Relaxed structures: I-42m Cu2HgSiTe4(001) on Pm-3m SrTiO3(100)

2 cells of Cu2HgSiTe4(001) on 5 of SrTiO3(100), with [110] along [012]; the film is strained by +0.8% and +0.8% in the plane and −1.0% along its normal. The learned potential PET-MAD placed the film on the substrate, for up to three pairs of terminations. DFT then relaxed up to 6 Å on each side of the interface, with the rest of the substrate held and the rest of the film rigid, and the same atoms of each slab alone.

The strained slab of I-42m Cu2HgSiTe4(001) alone (16 Cu, 8 Hg, 8 Si and 32 Te atoms), relaxed in r2SCAN+rVV10:
64
Lattice="3.902 7.804 0 -7.804 3.902 0 0 0 34.56" pbc="T T F"
Cu -0.982 0.969 6.858
Te 0.329 2.991 6.894
Te -4.207 4.775 6.893
Te 1.645 6.726 6.894
Cu -2.933 6.822 6.858
Te -1.622 8.844 6.893
Hg -1.948 3.861 8.442
Hg -3.899 9.714 8.442
Si -5.849 5.82 8.541
Si 0.003 7.772 8.541
Te -2.989 1.766 10.114
Te -6.762 4.02 10.109
Te -0.909 5.971 10.108
Te -4.94 7.619 10.114
Cu -0.971 0.941 11.437
Cu -4.874 2.894 11.439
Cu 0.979 4.845 11.439
Cu -2.922 6.794 11.437
Te -0.173 2.977 12.769
Te -3.736 4.771 12.774
Te 2.117 6.722 12.774
Te -2.124 8.83 12.769
Si -1.955 3.868 14.356
Hg -5.862 5.816 14.359
Hg -0.009 7.767 14.359
Si -3.906 9.721 14.356
Te -2.846 2.082 15.94
Te -6.907 3.693 15.945
Te -1.054 5.644 15.945
Te -4.797 7.935 15.94
Cu -0.972 0.943 17.276
Cu -4.873 2.892 17.275
Cu 0.98 4.843 17.275
Cu -2.923 6.796 17.276
Te 0.166 2.82 18.611
Te -4.075 4.928 18.606
Te 1.778 6.879 18.606
Te -1.785 8.673 18.611
Hg -1.96 3.865 20.196
Si -5.857 5.819 20.193
Si -0.004 7.77 20.193
Hg -3.91 9.718 20.196
Te -3.005 1.742 21.782
Te -6.748 4.033 21.777
Te -0.895 5.984 21.777
Te -4.956 7.595 21.782
Cu -0.971 0.941 23.112
Cu -4.874 2.894 23.113
Cu 0.979 4.845 23.113
Cu -2.922 6.794 23.112
Te -0.136 2.977 24.442
Te -3.762 4.764 24.444
Te 2.091 6.715 24.444
Te -2.087 8.83 24.442
Si -1.95 3.867 25.993
Si -3.901 9.72 25.993
Hg -5.852 5.814 26.155
Hg 0.001 7.765 26.155
Te -2.607 2.051 27.641
Te -7.147 3.73 27.642
Te -1.294 5.681 27.642
Te -4.558 7.904 27.641
Cu -4.879 2.883 27.662
Cu 0.974 4.834 27.662

The interface (16 Cu, 8 Hg, 75 O, 8 Si, 25 Sr, 32 Te and 25 Ti atoms), relaxed in r2SCAN+rVV10:
189
Lattice="3.902 7.804 0 -7.804 3.902 0 0 0 56" pbc="T T F"
O -1.954 1.948 7.406
O -5.856 5.85 7.406
O -1.954 5.85 7.406
O 1.948 5.85 7.406
O -1.954 9.752 7.406
Sr -7.8 3.904 7.614
Sr -3.898 3.904 7.614
Sr 0.004 3.904 7.614
Sr -3.898 7.806 7.614
Sr 0.004 7.806 7.614
Ti -1.95 1.952 9.306
Ti -5.852 5.854 9.306
Ti -1.95 5.854 9.306
Ti 1.952 5.854 9.306
Ti -1.95 9.756 9.306
O -0.001 1.949 9.352
O -5.854 3.9 9.351
O -1.952 3.9 9.351
O 1.95 3.9 9.351
O -3.903 5.851 9.352
O -0.001 5.851 9.352
O -1.952 7.802 9.351
O 1.95 7.802 9.351
O -3.903 9.753 9.352
O -0.001 9.753 9.352
O -1.952 1.949 11.317
O -5.854 5.851 11.317
O -1.952 5.851 11.317
O 1.95 5.851 11.317
O -1.952 9.753 11.317
Sr -7.802 3.903 11.36
Sr -3.9 3.903 11.36
Sr 0.002 3.903 11.36
Sr -3.9 7.805 11.36
Sr 0.002 7.805 11.36
O -3.902 1.951 13.252
Ti -1.951 1.951 13.252
O 0 1.951 13.252
O -5.853 3.902 13.252
O -1.951 3.902 13.252
O 1.951 3.902 13.252
Ti -5.853 5.853 13.252
O -3.902 5.853 13.252
Ti -1.951 5.853 13.252
O 0 5.853 13.252
Ti 1.951 5.853 13.252
O -1.951 7.804 13.252
O 1.951 7.804 13.252
O -3.902 9.755 13.252
Ti -1.951 9.755 13.252
Sr 0 0 15.203
O -1.951 1.951 15.203
Sr -3.902 3.902 15.203
Sr 0 3.902 15.203
O -5.853 5.853 15.203
O -1.951 5.853 15.203
O 1.951 5.853 15.203
Sr -3.902 7.804 15.203
Sr 0 7.804 15.203
O -1.951 9.755 15.203
O -3.902 1.951 17.154
Ti -1.951 1.951 17.154
O 0 1.951 17.154
O -5.853 3.902 17.154
O -1.951 3.902 17.154
O 1.951 3.902 17.154
Ti -5.853 5.853 17.154
O -3.902 5.853 17.154
Ti -1.951 5.853 17.154
O 0 5.853 17.154
Ti 1.951 5.853 17.154
O -1.951 7.804 17.154
O 1.951 7.804 17.154
O -3.902 9.755 17.154
Ti -1.951 9.755 17.154
Sr 0 0 19.105
O -1.951 1.951 19.105
Sr -3.902 3.902 19.105
Sr 0 3.902 19.105
O -5.853 5.853 19.105
O -1.951 5.853 19.105
O 1.951 5.853 19.105
Sr -3.902 7.804 19.105
Sr 0 7.804 19.105
O -1.951 9.755 19.105
Ti -1.977 1.97 21.018
O -1.936 3.898 21.037
Ti -1.975 5.868 21.035
O -5.841 7.796 21.032
O -1.94 7.794 21.043
O 0.012 9.748 21.008
Ti -1.972 9.765 21.023
O 0.005 1.942 21.064
O -5.843 3.895 21.053
O -3.889 5.84 21.052
O 0.009 5.85 21.052
Ti -5.877 5.868 21.051
Ti 1.925 5.864 21.059
O 1.967 7.8 21.058
O -3.884 9.748 21.06
O -2.009 1.97 22.988
O -1.936 5.839 23.014
O 1.961 5.814 23.006
O -5.831 5.873 23.008
O -1.871 9.737 22.987
Sr -3.916 3.914 23.073
Sr 0.02 3.934 23.099
Sr -3.963 7.805 23.102
Sr -0.02 7.813 23.084
Sr 3.877 7.801 23.054
O 0.006 1.931 24.85
Ti -1.928 2.005 24.811
O 1.972 7.808 24.849
Ti -2.029 9.751 24.815
O -5.822 3.881 24.859
O -1.901 3.889 24.89
Ti -5.891 5.79 24.899
O -3.877 5.834 24.91
Ti -2.019 5.882 24.863
O 0.039 5.854 24.919
Ti 1.872 5.948 24.915
O -1.948 7.788 24.874
O -3.849 9.748 24.859
O -3.865 1.935 25.014
O -5.828 7.779 24.965
Cu -5.844 7.783 26.902
Cu -0.004 9.737 26.992
Te -3.052 4.109 27.869
Te -6.639 5.623 27.922
Te 2.722 6.059 27.907
Te -0.878 7.569 27.862
Hg -1.009 2.937 29.429
Hg -2.916 8.733 29.431
Si -4.827 4.851 29.526
Si 0.904 6.822 29.515
Te -5.794 3.055 31.06
Te 0.06 5.006 31.087
Te -3.991 6.671 31.093
Te 1.861 8.618 31.058
Cu 1.934 3.888 32.404
Cu -1.966 5.839 32.405
Cu 3.887 7.79 32.405
Cu -0.017 9.741 32.404
Te 0.804 2.023 33.74
Te -2.769 3.797 33.735
Te -1.147 7.876 33.74
Te -4.72 9.65 33.735
Si -0.987 2.906 35.322
Hg -4.888 4.852 35.325
Hg 0.965 6.803 35.325
Si -2.938 8.759 35.322
Te -1.881 1.122 36.906
Te -0.107 4.692 36.911
Te -3.832 6.975 36.906
Te -2.058 10.546 36.911
Cu 1.936 3.888 38.242
Cu -1.968 5.839 38.241
Cu 3.885 7.79 38.241
Cu -0.015 9.741 38.242
Te -3.098 3.974 39.577
Te -6.671 5.748 39.572
Te 2.755 5.925 39.577
Te -0.818 7.699 39.572
Hg -0.986 2.901 41.162
Si -4.889 4.857 41.159
Si 0.964 6.808 41.159
Hg -2.937 8.754 41.162
Te -5.783 3.073 42.743
Te 0.07 5.024 42.743
Te -4.009 6.644 42.748
Te 1.844 8.594 42.748
Cu 1.934 3.888 44.078
Cu -1.966 5.839 44.08
Cu 3.887 7.79 44.08
Cu -0.017 9.741 44.078
Te 0.814 1.998 45.41
Te -2.791 3.826 45.408
Te -1.137 7.851 45.41
Te -4.742 9.679 45.408
Si -0.991 2.91 46.959
Si -2.942 8.763 46.959
Hg -4.896 4.858 47.121
Hg 0.957 6.809 47.121
Te -2.05 1.295 48.607
Te 0.066 4.523 48.608
Cu -1.972 5.829 48.627
Te -4.001 7.147 48.607
Cu 3.881 7.78 48.627
Te -1.884 10.375 48.608
